Relaxed point defects in SiO2 (I-42d)

Each is one defect in a periodic cell, named by the atoms that it adds and removes. Nearby atoms may have rearranged, and its site needn't be the most stable one. Unless it was free, the lattice is the bulk crystal's, which may come from another functional.

One interstitial C atom (CO48Si24), relaxed in r2SCAN with the lattice free:
73
Lattice="-0.0198 -4.9377 7.2992 -0.0129 5.0206 7.3559 -14.8779 14.9269 0.119" pbc="T T T"
O -3.703 3.001 2.689
O -8.681 7.956 2.725
O -1.254 2.022 2.8
O -6.194 7.035 2.839
O -11.08 12.053 2.917
O -13.603 13.112 2.888
Si -2.508 2.545 3.67
Si -7.472 7.519 3.697
Si -12.355 12.543 3.761
O -3.016 1.34 4.617
O -2.067 3.811 4.571
O -7.97 6.29 4.613
O -7.034 8.782 4.601
O -12.9 11.329 4.678
O -11.829 13.787 4.653
Si -2.558 0.075 5.506
Si -7.514 5.036 5.519
Si -2.538 5.029 5.522
Si -12.45 10.029 5.52
Si -7.5 10.018 5.528
Si -12.417 14.98 5.557
O -13.713 14.384 6.326
O -3.788 -0.404 6.426
O -1.292 0.501 6.421
O -8.766 4.578 6.422
O -3.784 4.558 6.431
O -6.27 5.501 6.438
O -13.695 9.528 6.422
O -8.73 9.539 6.45
O -6.259 10.487 6.449
O -1.294 5.472 6.451
O -11.212 10.458 6.458
O -11.252 15.482 6.552
Si -0.037 -0.144 7.209
Si -5.027 5.033 7.349
Si -0.038 4.957 7.32
Si -9.976 9.981 7.375
Si -5.036 10.014 7.385
Si -9.993 14.974 7.427
O -0.545 -1.427 8.054
O -0.49 3.652 8.163
O -10.444 8.706 8.243
O -4.578 1.291 8.256
O -5.494 3.786 8.26
O -9.51 6.219 8.326
O -4.559 6.274 8.271
O -5.509 8.758 8.282
O -9.521 11.198 8.331
O -10.448 13.683 8.275
O -14.461 11.073 8.414
C -14.167 15.963 8.597
O -13.07 15.589 9.017
Si -0.051 -2.549 9.113
Si -5.006 2.548 9.171
Si -9.925 7.512 9.197
Si -4.994 7.527 9.191
Si -9.962 12.474 9.217
Si -14.854 17.528 9.395
O -3.726 3.022 10.032
O -8.631 8.028 10.012
O -13.689 12.931 10.092
O -1.223 2.147 10.195
O -6.175 7.072 10.188
O -11.18 12.043 10.184
Si -2.533 2.597 11.026
Si -7.465 7.567 11.024
Si -12.448 12.539 11.046
O -3.021 1.359 11.936
O -2.119 3.864 11.927
O -7.989 6.333 11.924
O -12.024 13.83 11.916
O -7.051 8.818 11.955
O -12.92 11.318 11.994
